Relaxed structures from a DFT study of an O vacancy holding one H in amorphous In-Ga-Zn oxide (In:Ga:Zn = 2:1:2)

They can include metastable forms and reference structures, such as a clean host or a free molecule. Learned potentials proposed many of the starting structures, and made any amorphous part.

A periodic cell (Ga14HIn28O90Zn28, charge +1), relaxed in r2SCAN:
161
Lattice="12.817 0 0 0 12.817 0 0 0 12.817" pbc="T T T"
Ga 3.144 7.593 0.005
Ga 0.776 0.198 0.109
Zn 6.215 0.809 0.141
In 3.571 2.028 0.083
O 2.041 6.117 0.114
Zn 8.265 7.876 0.081
O 2.153 9.15 0.079
O 8.728 9.632 0.525
O 12.047 9.608 0.526
O 5.825 9.047 0.553
Zn 10.905 11.168 0.588
O 2.366 3.559 0.849
O 7.731 6.171 0.933
O 6.931 11.912 0.851
O 12.019 12.711 0.891
O 2.202 0.796 1.131
Zn 11.053 8.018 1.102
O 12.285 2.894 1.233
O 4.154 11.362 1.189
O 5.215 1.956 1.373
Zn 5.892 7.272 1.42
O 9.187 1.461 1.457
Zn 11.127 4.508 1.479
O 12.029 6.27 1.461
Zn 0.842 9.626 1.615
Zn 3.054 5.243 1.738
O 3.938 7.16 1.661
Zn 11.186 1.322 1.76
Ga 5.604 10.374 1.826
Ga 1.134 3.047 2.061
Zn 8.28 12.544 2.064
Ga 2.948 12.28 2.191
Ga 8.899 9.729 2.364
O 1.378 11.322 2.398
O 9.845 11.329 2.365
Ga 5.506 3.103 2.728
O 9.885 8.239 2.719
O 4.543 4.665 2.837
O 9.912 4.174 2.946
In 8.067 5.572 2.921
O 1.307 8.347 2.925
O 1.362 4.735 3.037
O 7.204 10.111 2.964
O 7.267 3.614 3.068
In 0.459 6.561 3.179
Zn 3.217 8.332 3.21
O 6.475 7.072 3.311
In 8.868 2.222 3.456
O 4.568 9.734 3.47
O 1.398 2.088 3.621
O 10.756 1.119 3.668
O 7.865 0.34 3.823
O 3.337 12.601 3.925
Ga 0.857 11.375 4.135
O 12.132 10.248 4.153
In 10.753 11.848 4.234
O 5.284 2.26 4.348
In 4.871 6.048 4.399
Zn 10.39 7.61 4.449
Zn 12.459 1.653 4.499
In 6.376 8.93 4.484
O 3.022 6.93 4.644
O 9.039 6.163 4.71
O 11.899 6.172 4.695
In 3.381 1.678 4.819
Zn 1.223 3.894 4.789
In 10.407 4.498 4.965
O 12.696 12.671 5.094
Ga 7.619 11.996 5.23
Zn 6.759 3.196 5.294
O 12.229 3.35 5.391
O 1.842 10.511 5.404
In 3.902 11.127 5.374
O 9.239 11.086 5.433
O 8.826 2.967 5.461
O 6.398 5.189 5.502
O 6.119 10.898 5.573
O 2.64 3.298 5.863
O 5.285 7.858 5.942
In 12.814 9.494 6.019
Zn 7.761 6.674 6.104
O 10.977 8.232 6.196
O 7.822 8.636 6.232
O 3.926 0.308 6.452
O 7.598 0.327 6.686
In 3.193 7.695 6.666
O 0.978 7.818 6.737
In 12.198 6.452 6.83
O 10.729 4.796 7.049
In 9.637 9.639 7.044
O 6.083 2.837 7.109
O 3.85 9.83 7.117
Zn 12.26 12.751 7.107
O 11.103 1.571 7.176
In 9.052 1.67 7.187
O 11.661 10.86 7.191
In 5.716 0.803 7.44
Ga 11.964 3.225 7.371
In 6.007 9.501 7.4
In 5.836 4.851 7.489
O 3.9 5.758 7.459
O 0.544 4.533 7.571
In 2.606 4.145 7.772
Zn 2.692 0.834 7.88
O 7.822 5.77 7.859
O 0.803 0.817 8.134
H 8.245 10.29 8.133
O 5.857 11.56 8.401
O 3.461 2.483 8.619
O 8.556 2.87 8.787
In 9.562 4.611 8.755
O 2.757 7.956 8.842
O 12.171 6.574 8.974
O 5.891 8.249 9.041
In 2.899 10.084 9.004
O 10.373 9.078 9.103
Zn 11.796 10.37 9.116
Zn 7.701 11.432 9.152
O 11.638 3.619 9.342
O 2.936 12.223 9.281
O 8.882 0.111 9.385
Zn 0.907 7.85 9.394
O 5.94 1.253 9.517
Ga 0.206 4.968 9.524
O 5.589 5.067 9.587
In 7.16 6.64 9.637
O 0.845 9.904 9.6
O 2.111 5.157 9.707
Zn 3.805 6.464 9.66
In 4.944 3.027 9.964
O 11.773 12.066 10.043
In 0.959 12.722 10.032
Zn 7.81 1.637 10.062
In 4.952 12.204 10.234
O 9.226 5.921 10.283
In 10.752 7.546 10.413
Ga 10.221 12.764 10.65
O 4.082 10.31 10.785
O 6.866 10.887 10.906
In 5.646 8.943 11.139
O 12.764 7.804 11.198
O 7.334 7.757 11.287
O 0.126 4.705 11.44
O 4.238 7.336 11.384
O 0.703 1.45 11.508
O 10.36 1.61 11.46
In 11.963 2.894 11.525
O 3.897 3.562 11.569
Zn 2.27 4.591 11.678
Zn 0.546 9.649 11.695
O 4.589 0.51 11.889
O 7.462 1.972 11.924
O 1.373 11.586 11.891
O 9.584 11.775 12.063
Zn 9.091 5.551 12.275
O 10.136 7.235 12.395
Zn 3.149 10.809 12.431
Ga 7.946 11.002 12.368
Zn 0.16 6.398 12.534
Ga 9.083 2.309 12.648
O 10.009 3.934 12.695

A periodic cell (Ga14HIn28O90Zn28, charge +1), relaxed in HSE06:
161
Lattice="12.817 0 0 0 12.817 0 0 0 12.817" pbc="T T T"
Ga 3.123 7.577 0.002
Ga 0.792 0.192 0.111
Zn 6.245 0.837 0.118
In 3.586 2.012 0.102
O 2.027 6.099 0.104
Zn 8.235 7.896 0.053
O 2.149 9.142 0.093
O 8.709 9.63 0.534
O 12.055 9.598 0.539
O 5.821 9.027 0.566
Zn 10.926 11.17 0.616
O 6.971 11.961 0.831
O 2.376 3.535 0.871
O 12.052 12.705 0.919
O 7.745 6.185 0.981
O 2.235 0.759 1.121
Zn 11.008 8.024 1.075
O 12.279 2.907 1.244
O 4.165 11.344 1.209
O 5.248 1.994 1.344
Zn 11.089 4.493 1.45
O 11.988 6.268 1.42
Zn 5.895 7.232 1.418
O 9.192 1.493 1.452
O 3.932 7.143 1.644
Zn 0.843 9.616 1.643
Zn 11.187 1.325 1.741
Zn 3.052 5.234 1.736
Ga 5.568 10.314 1.861
Ga 1.118 3.073 2.067
Zn 8.286 12.564 2.077
Ga 2.96 12.26 2.211
Ga 8.879 9.734 2.366
O 1.401 11.303 2.432
O 9.836 11.324 2.377
Ga 5.513 3.114 2.716
O 9.884 8.263 2.725
O 4.564 4.679 2.821
In 8.063 5.572 2.938
O 1.297 8.295 2.921
O 9.904 4.185 2.953
O 1.351 4.76 3.036
O 7.184 10.104 2.968
O 7.268 3.618 3.101
In 0.385 6.547 3.13
Zn 3.207 8.296 3.212
O 6.464 7.078 3.336
In 8.884 2.231 3.45
O 4.562 9.705 3.483
O 1.387 2.103 3.615
O 10.753 1.106 3.654
O 7.872 0.361 3.836
O 3.335 12.602 3.947
O 12.15 10.264 4.169
Ga 0.868 11.392 4.16
In 10.763 11.846 4.226
O 5.258 2.274 4.325
In 4.885 6.035 4.386
Zn 12.444 1.664 4.486
Zn 10.36 7.62 4.46
In 6.365 8.935 4.502
O 9.023 6.162 4.717
O 11.883 6.183 4.689
O 3.087 6.942 4.681
In 3.386 1.676 4.834
Zn 1.216 3.891 4.781
In 10.402 4.517 4.959
O 12.69 12.684 5.09
Ga 7.633 12.008 5.237
Zn 6.753 3.204 5.268
O 8.845 2.98 5.443
O 12.211 3.367 5.377
O 1.847 10.537 5.434
In 3.902 11.15 5.415
O 9.257 11.109 5.433
O 6.372 5.192 5.517
O 6.122 10.916 5.577
O 2.626 3.284 5.86
O 5.318 7.897 6.005
In 0.006 9.501 6.022
Zn 7.731 6.688 6.11
O 10.986 8.245 6.195
O 7.847 8.652 6.208
O 3.951 0.322 6.469
O 7.624 0.34 6.69
In 3.223 7.703 6.678
O 0.984 7.824 6.718
In 12.205 6.473 6.813
O 10.726 4.821 7.042
In 9.649 9.65 7.034
In 9.067 1.696 7.143
O 6.101 2.824 7.082
O 3.864 9.854 7.142
Zn 12.271 12.759 7.101
O 11.11 1.59 7.166
O 11.673 10.856 7.188
In 5.747 0.801 7.449
Ga 11.949 3.253 7.351
In 6.023 9.52 7.406
O 0.542 4.542 7.548
In 5.82 4.817 7.489
O 3.9 5.749 7.471
In 2.596 4.15 7.752
Zn 2.71 0.834 7.912
O 7.789 5.76 7.856
H 8.253 10.302 8.097
O 0.822 0.765 8.155
O 5.881 11.577 8.423
O 3.463 2.51 8.601
In 9.536 4.63 8.722
O 8.598 2.863 8.76
O 2.763 7.966 8.819
O 12.184 6.581 8.951
In 2.912 10.083 9.023
O 5.997 8.31 9.07
O 10.375 9.082 9.097
Zn 11.799 10.38 9.111
Zn 7.718 11.406 9.193
O 11.645 3.625 9.319
O 2.952 12.215 9.303
O 8.88 0.092 9.442
Zn 0.904 7.868 9.374
O 5.933 1.273 9.513
Ga 0.203 4.973 9.5
O 5.586 5.029 9.575
In 7.136 6.622 9.627
O 0.858 9.905 9.604
O 2.098 5.145 9.693
Zn 3.753 6.442 9.663
Zn 7.817 1.643 10.037
In 4.918 3.019 9.972
In 0.965 12.693 10.042
O 11.778 12.064 10.055
O 9.231 5.949 10.234
In 4.958 12.201 10.238
In 10.76 7.547 10.384
Ga 10.232 12.758 10.678
O 4.103 10.309 10.791
O 6.895 10.818 10.928
O 12.751 7.795 11.183
In 5.643 8.917 11.156
O 0.121 4.68 11.415
O 4.173 7.363 11.351
O 7.155 7.518 11.4
O 0.697 1.43 11.502
O 10.38 1.608 11.484
In 11.977 2.873 11.456
O 3.856 3.519 11.562
Zn 2.246 4.564 11.68
Zn 0.548 9.632 11.713
O 4.614 0.518 11.879
O 7.483 2.009 11.898
O 1.381 11.58 11.894
O 9.615 11.756 12.08
Zn 9.05 5.58 12.249
O 10.095 7.271 12.348
Zn 3.156 10.792 12.44
Ga 7.963 11.021 12.383
Zn 0.151 6.379 12.509
Ga 9.088 2.334 12.639
O 9.975 3.966 12.669

A periodic cell (Ga14In28O91Zn28), relaxed in r2SCAN:
161
Lattice="12.817 0 0 0 12.817 0 0 0 12.817" pbc="T T T"
O 1.975 6.105 0.038
Ga 0.753 0.173 0.146
Zn 6.156 0.788 0.134
In 3.437 2.051 0.141
Zn 8.165 7.85 0.092
O 2.098 9.123 0.172
O 5.79 8.98 0.554
O 8.672 9.59 0.577
O 12.026 9.557 0.636
Zn 10.898 11.127 0.691
O 2.203 3.538 0.871
O 7.65 6.125 0.9
O 6.904 11.897 0.878
O 4.201 11.441 1.042
O 12.023 12.667 0.974
Zn 10.952 7.991 1.125
O 2.198 0.709 1.16
O 12.202 2.902 1.344
O 5.112 1.843 1.404
Zn 11.013 4.474 1.447
O 11.942 6.231 1.443
O 9.155 1.423 1.473
Zn 5.789 7.198 1.454
Zn 2.919 5.228 1.649
O 3.827 7.134 1.665
Ga 5.625 10.403 1.747
Zn 11.168 1.299 1.788
Zn 0.77 9.523 1.788
Zn 8.25 12.513 2.113
Ga 1.035 3.119 2.17
Ga 2.977 12.176 2.172
Ga 8.831 9.69 2.429
O 1.427 11.209 2.425
O 9.797 11.289 2.413
Ga 5.37 3.033 2.716
O 4.43 4.609 2.701
O 9.836 8.213 2.766
O 9.778 4.18 2.909
In 7.947 5.519 2.904
O 7.126 10.011 2.981
O 7.136 3.522 3.128
O 1.359 4.778 3.104
O 1.318 8.213 3.083
Zn 3.223 8.382 3.148
In 0.279 6.498 3.184
O 6.308 6.868 3.314
O 4.492 9.874 3.279
In 8.845 2.18 3.452
O 10.74 1.09 3.7
O 1.384 2.114 3.656
O 7.826 0.292 3.883
O 3.145 12.494 3.965
O 12.223 10.303 4.115
Ga 0.981 11.471 4.186
In 10.783 11.826 4.25
O 5.004 2.387 4.394
In 6.016 8.784 4.353
Zn 12.447 1.71 4.547
In 4.526 5.673 4.471
Zn 10.22 7.608 4.533
O 8.901 6.115 4.72
O 11.73 6.214 4.694
In 3.19 1.575 4.846
In 10.354 4.505 4.933
O 4.066 7.69 4.864
Zn 1.353 4.028 5.022
O 12.73 12.715 5.11
Zn 6.687 3.172 5.183
Ga 7.628 11.841 5.24
O 12.222 3.446 5.321
O 8.835 2.991 5.389
O 9.258 10.901 5.361
O 1.841 10.547 5.523
O 6.059 10.847 5.537
In 3.905 11.115 5.486
O 6.108 5.035 5.653
O 2.708 5.389 5.672
In 12.809 9.499 5.963
Zn 7.543 6.413 6.075
O 6.909 8.191 6.079
O 10.914 8.273 6.226
O 2.18 2.662 6.279
O 3.947 0.258 6.481
O 0.92 7.756 6.528
In 3.028 7.452 6.705
O 7.721 0.085 6.764
In 12.139 6.443 6.834
O 6.539 2.567 7.011
O 10.677 4.798 7.034
Zn 12.296 0.031 7.118
O 11.056 1.604 7.071
In 8.932 1.721 7.095
O 3.95 9.608 7.08
In 9.81 9.778 7.202
O 11.733 10.907 7.213
Ga 11.948 3.243 7.296
In 5.779 0.643 7.42
O 0.494 4.588 7.509
In 6.085 9.487 7.526
In 2.667 4.299 7.666
In 5.916 4.446 7.709
Zn 2.668 1.164 7.807
O 7.806 5.654 7.859
O 4.209 5.822 7.866
O 8.041 9.87 8.128
O 0.804 0.861 8.229
O 3.823 2.713 8.473
O 5.784 11.489 8.45
In 9.544 4.582 8.76
O 2.609 7.962 8.785
O 8.727 2.758 8.854
In 2.933 10.099 8.919
O 12.136 6.6 8.985
O 5.676 8.056 9.11
O 10.554 9.148 9.186
Zn 11.945 10.432 9.166
Zn 7.693 11.383 9.2
O 2.969 12.262 9.225
O 11.64 3.584 9.303
O 6.019 1.156 9.47
Ga 0.162 4.956 9.461
Zn 0.849 7.858 9.514
O 8.903 12.811 9.504
O 2.016 5.12 9.624
Zn 3.981 6.768 9.579
In 7.121 6.53 9.652
O 0.934 9.929 9.669
O 6.083 4.619 9.788
Zn 7.848 1.565 10.055
O 11.834 12.083 10.139
In 1.037 12.709 10.055
In 4.989 2.823 10.226
In 4.923 12.198 10.249
O 9.237 5.92 10.269
In 10.699 7.557 10.437
Ga 10.248 12.7 10.729
O 4.049 10.286 10.772
O 6.798 10.889 10.996
O 7.388 7.799 11.204
In 5.655 8.938 11.159
O 12.708 7.831 11.258
In 11.965 2.858 11.429
O 0.048 4.702 11.412
O 4.214 7.339 11.415
O 10.393 1.551 11.543
Zn 2.241 4.65 11.534
O 0.73 1.439 11.555
O 3.823 3.602 11.649
O 4.604 0.814 11.703
Zn 0.506 9.655 11.792
O 7.45 1.903 11.932
O 1.354 11.563 11.926
Zn 9.022 5.537 12.247
O 9.603 11.725 12.151
O 10.068 7.22 12.413
Zn 3.094 10.725 12.42
Ga 7.952 10.977 12.399
Zn 0.075 6.35 12.523
Ga 9.064 2.272 12.653
O 9.93 3.916 12.668
Ga 3.078 7.577 12.816

A periodic cell (Ga14HIn28O90Zn28, charge -1), relaxed in r2SCAN:
161
Lattice="12.817 0 0 0 12.817 0 0 0 12.817" pbc="T T T"
Zn 6.23 0.884 0.025
In 3.505 1.784 0.138
O 2.155 5.96 0.137
Ga 3.225 7.479 0.091
Zn 8.255 8.02 0.087
O 2.327 9.027 0.207
Ga 0.754 12.776 0.155
O 5.987 8.982 0.37
O 8.829 9.717 0.649
O 6.986 11.926 0.638
Zn 10.775 11.062 0.693
O 2.275 3.366 0.86
O 7.586 6.341 0.949
O 11.939 9.505 0.857
O 12 12.573 0.993
O 2.222 0.487 1.144
O 12.143 2.909 1.078
Zn 10.912 7.85 1.164
O 9.154 1.507 1.343
Zn 10.875 4.508 1.27
O 4.174 11.121 1.296
O 5.207 1.864 1.38
O 11.988 6.149 1.419
Zn 5.875 7.264 1.443
Ga 5.889 10.525 1.372
Zn 11.129 1.296 1.639
Zn 2.98 5.108 1.761
O 3.955 7.131 1.784
Zn 8.326 12.559 1.927
Ga 0.939 3.067 2.022
Ga 2.921 12 2.257
Zn 0.119 9.662 2.496
O 9.778 11.317 2.509
O 1.325 11.172 2.607
Ga 5.518 3.026 2.736
O 9.784 8.052 2.708
Ga 8.874 9.677 2.74
O 7.038 10.166 2.757
O 7.218 3.708 2.887
O 9.866 4.285 2.939
O 4.405 4.498 2.872
In 8.082 5.679 2.878
O 1.279 4.736 3.013
O 1.174 8.191 3.077
In 0.187 6.463 3.23
In 8.775 2.336 3.346
Zn 3.103 8.309 3.259
O 6.404 7.084 3.37
O 1.212 2.078 3.546
O 7.687 0.459 3.573
O 10.682 1.217 3.56
O 4.299 9.675 3.93
O 3.027 12.539 4.017
O 12.123 10.378 4.217
In 4.897 5.886 4.342
In 10.716 11.995 4.272
O 5.273 2.202 4.378
In 6.325 9.077 4.359
Ga 0.97 11.636 4.35
Zn 12.303 1.751 4.492
Zn 10.052 7.819 4.664
O 8.732 9.463 4.733
In 3.359 1.623 4.833
Zn 1.151 3.853 4.753
O 8.901 6.182 4.799
O 11.731 6.208 4.806
O 3.279 7.027 4.779
In 10.296 4.557 5.011
Ga 7.46 12.329 5.121
O 12.604 12.8 5.165
O 8.783 2.967 5.411
O 12.146 3.435 5.385
In 3.826 11.049 5.461
O 6.168 11.038 5.531
Zn 6.642 3.015 5.608
O 6.298 5.044 5.584
O 1.706 10.668 5.715
O 2.533 3.195 5.821
O 9.272 12.179 5.775
Zn 7.606 6.632 6.142
O 6.253 8.037 6.132
In 12.727 9.565 6.145
O 7.194 0.886 6.348
O 10.947 8.343 6.347
O 3.833 0.226 6.474
O 0.929 7.842 6.726
In 3.032 7.628 6.766
In 9.38 10.007 6.848
In 12.108 6.526 6.904
In 9.133 1.41 6.951
O 10.676 4.802 7.142
O 3.926 9.637 7.132
O 11.156 1.616 7.152
O 11.46 10.882 7.246
Zn 12.14 12.725 7.183
O 5.607 2.936 7.348
O 3.789 5.735 7.255
Ga 11.951 3.303 7.372
H 8.708 7.891 7.441
In 6.085 9.708 7.418
In 5.539 0.829 7.542
O 0.554 4.643 7.483
In 5.733 5.008 7.643
In 2.6 4.086 7.708
Zn 2.579 0.65 7.944
O 7.668 5.735 7.946
O 0.749 0.455 8.262
O 5.973 11.632 8.383
O 8.534 2.652 8.559
In 9.242 4.519 8.624
O 3.126 2.349 8.665
O 2.789 7.851 8.972
O 6.217 8.408 9.01
In 2.955 9.975 9.03
Zn 7.939 11.174 8.958
O 12.325 6.605 9.069
In 8.175 7.556 9.166
Zn 11.546 10.228 9.151
O 8.899 0.009 9.339
O 11.951 3.443 9.315
O 0.805 9.956 9.3
O 3.038 12.066 9.339
Ga 0.287 4.931 9.509
Zn 0.927 7.954 9.533
O 5.824 1.184 9.603
O 5.161 4.941 9.615
O 10.164 8.959 9.59
O 2.15 5.015 9.728
In 4.729 2.942 9.842
Zn 7.749 1.527 9.903
Zn 3.747 6.291 9.862
O 9.489 5.903 10.081
O 11.679 11.894 10.134
In 0.931 12.259 10.057
In 5.076 12.038 10.285
In 10.971 7.38 10.609
Ga 10.212 12.792 10.655
O 4.218 10.131 10.788
O 7.066 10.71 10.771
In 5.783 8.659 11.049
O 7.558 7.457 11.178
O 10.391 1.686 11.4
In 12.189 2.699 11.37
O 0.105 7.793 11.393
O 0.748 1.142 11.516
O 0.153 4.627 11.461
O 4.33 7.191 11.491
O 3.806 3.257 11.595
Zn 2.277 4.391 11.711
O 7.476 1.907 11.772
O 4.582 0.208 12.006
Zn 8.682 5.713 11.989
O 1.338 11.3 11.977
O 9.613 11.901 12.149
Zn 0.578 9.45 12.337
Ga 8.088 10.928 12.252
O 10.07 7.123 12.445
Zn 3.237 10.632 12.422
Ga 9.041 2.391 12.534
Zn 0.267 6.247 12.625
O 9.578 4.123 12.668

A periodic cell (Ga14HIn28O90Zn28, charge -1), relaxed in HSE06:
161
Lattice="12.817 0 0 0 12.817 0 0 0 12.817" pbc="T T T"
Zn 6.247 0.897 0.014
O 2.157 5.948 0.126
Ga 3.229 7.462 0.084
Zn 8.252 8.016 0.073
In 3.516 1.778 0.159
O 2.323 9.002 0.191
Ga 0.766 12.773 0.154
O 5.976 8.989 0.368
O 6.994 11.932 0.65
O 8.815 9.711 0.654
Zn 10.795 11.067 0.711
O 2.271 3.35 0.87
O 11.953 9.504 0.872
O 7.584 6.351 0.966
O 12.022 12.579 1.003
O 2.243 0.467 1.134
O 12.124 2.921 1.06
Zn 10.902 7.856 1.146
O 9.148 1.52 1.339
Zn 10.861 4.51 1.262
O 4.177 11.125 1.309
O 5.226 1.896 1.36
O 11.983 6.154 1.41
Ga 5.894 10.532 1.366
Zn 5.875 7.278 1.452
Zn 11.129 1.3 1.626
Zn 2.967 5.092 1.759
O 3.951 7.129 1.781
Zn 8.335 12.566 1.94
Ga 0.909 3.081 2.002
Ga 2.937 12.014 2.283
Zn 0.149 9.664 2.505
O 9.777 11.31 2.51
O 1.353 11.176 2.644
Ga 5.528 3.043 2.722
O 9.788 8.058 2.704
Ga 8.871 9.674 2.739
O 7.031 10.148 2.755
O 7.226 3.719 2.901
O 9.861 4.292 2.943
O 4.418 4.511 2.858
In 8.082 5.683 2.876
O 1.269 4.744 3.005
O 1.164 8.168 3.094
In 0.166 6.454 3.219
In 8.779 2.34 3.337
Zn 3.096 8.296 3.275
O 6.403 7.096 3.38
O 10.657 1.201 3.545
O 1.131 2.084 3.511
O 7.698 0.465 3.587
O 4.286 9.679 3.953
O 3.066 12.57 4.034
O 12.13 10.385 4.223
In 4.899 5.898 4.312
In 10.711 11.988 4.263
O 5.298 2.21 4.354
In 6.307 9.096 4.363
Ga 0.947 11.638 4.367
Zn 12.263 1.749 4.481
Zn 1.141 3.801 4.722
Zn 10.033 7.828 4.665
O 8.752 9.482 4.729
O 8.893 6.178 4.793
O 11.739 6.198 4.807
O 3.314 7.039 4.811
In 3.439 1.609 4.904
In 10.3 4.57 5.003
Ga 7.481 12.322 5.128
O 12.579 12.8 5.162
O 8.785 2.977 5.395
O 12.126 3.432 5.387
In 3.811 11.046 5.471
O 6.171 11.046 5.532
Zn 6.658 3.038 5.575
O 6.259 5.062 5.582
O 1.697 10.686 5.726
O 2.531 3.172 5.804
O 9.292 12.177 5.764
Zn 7.571 6.615 6.125
O 6.299 8.085 6.135
In 12.721 9.565 6.144
O 10.955 8.339 6.34
O 7.229 0.858 6.371
O 3.866 0.21 6.507
O 0.926 7.851 6.721
In 3.021 7.624 6.783
In 9.384 10.022 6.839
In 9.142 1.442 6.927
In 12.108 6.532 6.896
O 10.663 4.805 7.14
O 3.923 9.639 7.142
O 11.151 1.62 7.157
O 11.468 10.871 7.248
Zn 12.143 12.729 7.182
O 5.625 2.912 7.286
O 3.77 5.732 7.29
Ga 11.937 3.313 7.364
In 6.081 9.73 7.418
In 5.578 0.822 7.548
O 0.545 4.653 7.463
H 8.788 7.852 7.509
In 5.701 4.963 7.633
In 2.572 4.087 7.686
O 7.61 5.739 7.936
Zn 2.592 0.64 7.977
O 0.763 0.408 8.27
O 5.984 11.633 8.403
O 8.555 2.667 8.545
O 3.139 2.366 8.624
In 9.194 4.551 8.581
O 2.784 7.856 8.97
O 6.226 8.457 9.021
In 2.963 9.97 9.044
Zn 7.947 11.178 8.995
O 12.321 6.597 9.06
In 8.148 7.559 9.168
Zn 11.545 10.242 9.158
O 12.003 3.418 9.298
O 0.825 9.958 9.324
O 8.899 0.011 9.385
O 3.046 12.055 9.36
Ga 0.287 4.93 9.498
Zn 0.92 7.955 9.537
O 5.819 1.2 9.594
O 5.154 4.895 9.604
O 10.178 8.977 9.622
O 2.142 5.004 9.717
Zn 3.746 6.272 9.848
Zn 7.755 1.544 9.891
In 4.694 2.921 9.857
O 9.473 5.899 10.057
O 11.681 11.903 10.146
In 0.93 12.234 10.064
In 5.075 12.039 10.29
In 10.955 7.374 10.588
Ga 10.217 12.792 10.68
O 4.223 10.137 10.795
O 7.069 10.715 10.798
In 5.777 8.663 11.054
O 7.54 7.449 11.169
In 12.204 2.679 11.332
O 10.406 1.691 11.413
O 0.147 4.606 11.448
O 0.081 7.779 11.386
O 0.745 1.126 11.511
O 4.327 7.194 11.476
O 3.761 3.22 11.588
Zn 2.255 4.376 11.708
O 7.49 1.923 11.762
O 4.606 0.233 11.993
Zn 8.673 5.715 11.972
O 1.338 11.293 11.983
O 9.626 11.896 12.17
Zn 0.573 9.434 12.332
Ga 8.098 10.934 12.268
O 10.062 7.126 12.424
Zn 3.232 10.613 12.438
Ga 9.046 2.402 12.53
Zn 0.265 6.233 12.612
O 9.549 4.134 12.675

A periodic cell (Ga14HIn28O90Zn28, charge +1), relaxed in r2SCAN:
161
Lattice="12.817 0 0 0 12.817 0 0 0 12.817" pbc="T T T"
Zn 6.217 0.869 0.031
Ga 3.223 7.5 0.046
Ga 0.717 0.037 0.139
In 3.528 1.864 0.073
O 2.142 5.993 0.083
Zn 8.256 7.933 0.096
O 2.272 9.025 0.102
O 5.872 9.011 0.421
O 6.963 11.916 0.639
O 8.759 9.667 0.653
Zn 10.758 11.048 0.662
O 2.307 3.417 0.802
O 11.934 9.494 0.836
O 7.591 6.216 0.863
O 11.955 12.568 0.934
O 2.179 0.608 1.129
O 12.241 2.827 1.175
Zn 10.948 7.839 1.175
O 4.12 11.183 1.292
O 9.163 1.405 1.374
O 5.186 1.835 1.378
Zn 11.058 4.421 1.408
O 12.024 6.145 1.432
Zn 5.854 7.294 1.421
Ga 5.82 10.55 1.431
Zn 11.149 1.257 1.706
Zn 2.986 5.142 1.705
O 3.924 7.126 1.77
Ga 1.068 3.006 2.042
Zn 8.278 12.486 1.977
Ga 2.881 12.108 2.234
Zn 0.167 9.678 2.44
O 9.78 11.283 2.49
O 1.299 11.236 2.569
Ga 5.525 3.002 2.717
O 9.719 7.989 2.654
Ga 8.853 9.648 2.689
O 7.236 3.669 2.846
O 4.423 4.485 2.789
In 8.087 5.638 2.848
O 7.027 10.212 2.774
O 9.87 4.234 2.924
O 1.321 4.721 3.013
O 1.193 8.215 3.112
In 0.242 6.46 3.239
O 6.44 7.077 3.309
Zn 3.113 8.297 3.299
In 8.775 2.288 3.353
O 7.671 0.438 3.603
O 10.702 1.205 3.61
O 1.332 2.078 3.617
O 4.347 9.624 3.941
O 3.021 12.527 4.027
In 4.897 5.884 4.218
O 12.12 10.35 4.174
Ga 1.014 11.631 4.344
In 10.73 11.969 4.262
O 5.262 2.21 4.375
In 6.382 9.083 4.39
Zn 12.354 1.742 4.512
Zn 10.046 7.782 4.606
O 8.72 9.417 4.694
In 3.336 1.646 4.825
Zn 1.206 3.878 4.773
O 8.915 6.132 4.75
O 11.713 6.219 4.769
O 3.297 6.971 4.834
In 10.31 4.514 4.982
Ga 7.441 12.288 5.132
O 12.632 12.779 5.154
O 8.774 2.933 5.409
O 12.191 3.44 5.382
O 6.268 5.01 5.494
In 3.858 11.027 5.456
Zn 6.668 2.945 5.581
O 6.17 10.997 5.572
O 1.722 10.614 5.688
O 9.258 12.096 5.772
O 2.609 3.279 5.859
Zn 7.603 6.527 6.043
In 12.709 9.515 6.05
O 6.38 8.001 6.155
O 7.196 0.852 6.362
O 10.845 8.322 6.359
O 3.832 0.246 6.464
O 0.87 7.785 6.667
In 2.982 7.615 6.792
In 9.379 10.028 6.763
In 12.029 6.522 6.882
In 9.119 1.391 6.99
O 11.145 1.608 7.137
O 10.662 4.809 7.089
O 3.917 9.602 7.127
O 11.485 10.884 7.156
Zn 12.196 12.74 7.168
O 5.651 2.926 7.383
Ga 11.924 3.284 7.364
In 5.535 0.799 7.536
In 5.738 4.972 7.506
O 3.803 5.784 7.544
In 6.045 9.543 7.527
O 0.518 4.565 7.59
In 2.569 4.079 7.782
Zn 2.605 0.744 7.92
O 7.78 5.73 7.854
O 0.761 0.648 8.228
O 5.908 11.549 8.374
O 8.513 2.67 8.562
O 3.237 2.395 8.736
In 9.432 4.445 8.723
O 2.662 7.901 8.957
In 2.89 10.018 8.997
Zn 11.734 10.337 9.039
Zn 7.815 11.212 8.953
O 12.168 6.591 9.063
O 5.807 8.121 9.05
O 8.877 12.804 9.238
O 11.631 3.591 9.34
O 0.797 9.941 9.336
O 2.988 12.123 9.293
Ga 0.214 4.941 9.528
O 5.867 1.17 9.582
O 5.571 5.083 9.627
Zn 0.84 7.941 9.589
O 10.375 9.016 9.597
O 2.119 5.082 9.742
Zn 3.79 6.425 9.733
In 7.177 6.592 9.674
In 4.904 3.021 9.826
Zn 7.787 1.53 9.918
H 9.532 9.371 9.908
O 11.722 12.013 9.963
In 0.949 12.471 10.06
O 9.168 5.735 10.302
In 5.003 12.096 10.267
In 10.797 7.233 10.595
Ga 10.196 12.725 10.563
O 4.112 10.216 10.777
O 6.964 10.79 10.774
O 7.595 7.944 11.126
In 5.686 8.852 11.085
O 10.343 1.571 11.363
O 0.109 4.639 11.442
O 12.758 7.791 11.366
O 0.675 1.261 11.521
In 12.017 2.777 11.451
O 4.367 7.198 11.46
O 3.933 3.379 11.552
Zn 2.328 4.447 11.654
O 7.474 1.92 11.788
O 1.293 11.382 11.947
O 4.549 0.266 11.985
O 9.633 11.684 11.971
Zn 0.521 9.48 12.245
Zn 8.889 5.452 12.319
Ga 8.027 10.885 12.261
Zn 3.152 10.685 12.441
O 10.051 7.055 12.485
Ga 9.071 2.251 12.565
Zn 0.258 6.275 12.599
O 9.916 3.888 12.674
